Relaxed structures: In0.1875Al0.0625Ga0.75N/AlN on Al0.3125Ga0.6875N(0001)

Each layer is strained to the substrate's lattice, and an alloy is one quasirandom cell.

Bulk In0.1875Al0.0625Ga0.75N, strained in its (0001) plane (1 Al, 12 Ga, 3 In and 16 N atoms), relaxed in r2SCAN+rVV10:
32
Lattice="6.314 0 0 -3.157 5.4681 0 0 0 10.6989" pbc="T T T"
N 1.676 0.816 0.575
N -0.039 3.751 0.631
N 3.196 3.651 0.706
N 4.652 0.861 0.807
Al -1.567 4.564 1.312
In 0.053 1.824 1.431
Ga 3.132 1.812 1.385
Ga 1.568 4.532 1.38
N -1.577 4.571 3.23
N 3.13 1.814 3.338
N 1.568 4.545 3.353
N 0.008 1.815 3.522
Ga 4.709 0.911 4.032
Ga 3.179 3.646 3.967
Ga -0.033 3.664 4.026
Ga 1.59 0.88 4.063
N -0.102 3.617 5.947
N 3.262 3.602 5.897
N 1.585 0.894 6.015
N 4.724 1.007 5.97
Ga 0.002 1.838 6.641
Ga 3.152 1.846 6.651
Ga -1.587 4.544 6.693
In 1.592 4.534 6.715
N 0.092 1.889 8.603
N 3.069 1.901 8.592
N -1.588 4.549 8.664
N 1.59 4.456 8.802
Ga 1.592 0.917 9.313
In 4.728 0.953 9.421
Ga 3.171 3.635 9.421
Ga -0.013 3.65 9.383

A superlattice of the two layers (26 Al, 18 Ga, 4 In and 48 N atoms), relaxed in r2SCAN:
96
Lattice="6.314 0 0 -3.157 5.4681 0 0 0 30.8025" pbc="T T T"
N 4.649 0.855 0.641
N 1.673 0.818 0.65
N 3.195 3.666 0.719
N -0.028 3.766 0.662
Ga 3.158 1.811 1.346
Al -1.562 4.565 1.333
In 0.01 1.82 1.394
Ga 1.574 4.56 1.363
N 3.157 1.816 3.323
N -1.568 4.568 3.253
N 1.58 4.563 3.353
N 0.013 1.819 3.505
Ga 1.603 0.89 4.029
Ga 4.722 0.92 4.034
Ga 3.185 3.647 3.952
Ga -0.018 3.667 4.009
N -0.093 3.619 5.946
N 3.265 3.605 5.898
N 1.591 0.901 6.003
N 4.732 1.013 5.983
Ga 0.012 1.843 6.628
Ga 3.155 1.849 6.639
In 1.598 4.537 6.704
Ga -1.581 4.55 6.672
N 0.099 1.893 8.608
N 3.068 1.905 8.598
N -1.586 4.556 8.665
N 1.593 4.461 8.804
Ga 1.594 0.92 9.309
In 4.731 0.959 9.404
Ga 3.175 3.641 9.408
Ga -0.011 3.655 9.37
N 1.672 0.817 11.29
N -0.045 3.756 11.332
N 3.197 3.654 11.407
N 4.649 0.866 11.501
Ga 1.566 4.533 12.05
Al -1.57 4.563 12.009
In 0.043 1.831 12.12
Ga 3.132 1.817 12.071
N -1.585 4.558 13.947
N 3.13 1.818 14.042
N 1.563 4.537 14.03
N -0.008 1.817 14.229
Ga 1.584 0.882 14.734
Ga 4.699 0.888 14.712
Ga 3.157 3.647 14.674
Ga -0.023 3.667 14.724
N 1.58 0.894 16.689
N 4.715 0.899 16.678
N 3.154 3.643 16.653
N -0.013 3.655 16.683
Al -0.011 1.817 17.221
Al 3.15 1.82 17.245
Al 1.573 4.551 17.244
Al -1.589 4.55 17.259
N -0.006 1.818 19.119
N 3.151 1.822 19.134
N 1.576 4.55 19.134
N -1.587 4.55 19.143
Al 1.571 0.909 19.709
Al 4.732 0.908 19.708
Al -0.004 3.638 19.71
Al 3.151 3.64 19.72
N 1.575 0.909 21.599
N 4.733 0.908 21.597
N -0.002 3.641 21.599
N 3.154 3.641 21.606
Al -0.003 1.819 22.179
Al 3.155 1.817 22.179
Al -1.58 4.554 22.178
Al 1.575 4.554 22.179
N -0.001 1.82 24.068
N 3.157 1.818 24.068
N -1.577 4.555 24.068
N 1.577 4.555 24.068
Al 1.577 0.909 24.649
Al 0 3.642 24.648
Al 3.157 3.643 24.641
Al 4.736 0.909 24.65
N 1.579 0.911 26.54
N 4.739 0.91 26.542
N 0.002 3.641 26.539
N 3.158 3.643 26.526
Al 0.002 1.822 27.13
Al 3.158 1.826 27.114
Al -1.58 4.552 27.111
Al 1.584 4.551 27.114
N 0.005 1.823 29.031
N 3.159 1.831 29.002
N -1.582 4.55 28.995
N 1.589 4.548 29.002
Al 1.598 0.898 29.579
Al 4.725 0.9 29.574
Al 3.163 3.646 29.604
Al 0.002 3.663 29.585

A superlattice of the two layers (25 Al, 19 Ga, 4 In and 48 N atoms), relaxed in r2SCAN:
96
Lattice="6.314 0 0 -3.157 5.4681 0 0 0 30.8025" pbc="T T T"
N 0.01 1.822 0.673
N 3.156 1.821 0.672
N -1.572 4.571 0.661
N 1.582 4.564 0.698
Ga 1.583 0.912 1.343
Ga 4.74 0.932 1.336
Ga -0.012 3.645 1.322
Ga 3.179 3.646 1.316
N 3.261 3.605 3.246
N 1.584 0.91 3.319
N 4.744 1.022 3.287
N -0.088 3.604 3.258
Ga 0.013 1.843 3.966
Ga 3.158 1.846 3.955
In 1.59 4.547 4.015
Ga -1.574 4.551 3.977
N 0.1 1.892 5.938
N 3.074 1.9 5.912
N -1.578 4.555 5.973
N 1.595 4.461 6.115
Ga 1.6 0.917 6.622
In 4.732 0.954 6.726
Ga 3.178 3.64 6.711
Ga -0.006 3.658 6.688
N 1.681 0.813 8.595
N -0.037 3.757 8.649
N 3.2 3.653 8.717
N 4.655 0.862 8.822
Al -1.566 4.563 9.318
In 0.056 1.827 9.419
Ga 3.134 1.814 9.38
Ga 1.572 4.531 9.374
N 3.125 1.813 11.345
N -1.582 4.566 11.252
N 1.566 4.538 11.365
N 0.007 1.811 11.523
Ga 4.706 0.909 12.009
Ga 3.174 3.639 11.971
Ga -0.034 3.656 12.021
Ga 1.587 0.881 12.059
N 3.251 3.588 13.921
N 1.578 0.897 14.029
N 4.714 1.004 13.951
N -0.107 3.603 13.957
Ga -0.021 1.822 14.637
Ga 3.157 1.826 14.662
Ga -1.591 4.542 14.677
In 1.58 4.543 14.694
N -0.012 1.822 16.635
N 3.151 1.825 16.647
N -1.59 4.548 16.655
N 1.572 4.552 16.817
Al 1.568 0.911 17.221
Al 4.729 0.925 17.264
Al -0.021 3.632 17.266
Al 3.161 3.634 17.275
N 1.572 0.909 19.124
N 4.73 0.922 19.151
N -0.017 3.635 19.153
N 3.162 3.636 19.158
Al -0.004 1.819 19.73
Al 3.149 1.818 19.729
Al -1.584 4.556 19.729
Al 1.572 4.554 19.707
N -0.001 1.819 21.616
N 3.15 1.818 21.616
N -1.582 4.558 21.615
N 1.574 4.555 21.603
Al 1.575 0.909 22.198
Al 4.732 0.907 22.188
Al -0.002 3.644 22.188
Al 3.152 3.644 22.187
N 1.577 0.91 24.084
N 4.734 0.909 24.078
N -0.001 3.644 24.078
N 3.155 3.644 24.077
Al -0.003 1.822 24.657
Al 3.157 1.822 24.658
Al -1.58 4.554 24.658
Al 1.577 4.555 24.657
N -0.001 1.823 26.545
N 3.159 1.823 26.546
N -1.578 4.555 26.548
N 1.579 4.557 26.546
Al 1.578 0.912 27.121
Al 4.737 0.911 27.126
Al 0.002 3.645 27.126
Al 3.156 3.645 27.127
N 1.581 0.914 29.006
N 4.738 0.912 29.016
N 0.004 3.647 29.016
N 3.157 3.647 29.017
Al 0.005 1.822 29.59
Al 3.157 1.822 29.588
Al -1.575 4.563 29.582
Al 1.581 4.56 29.602
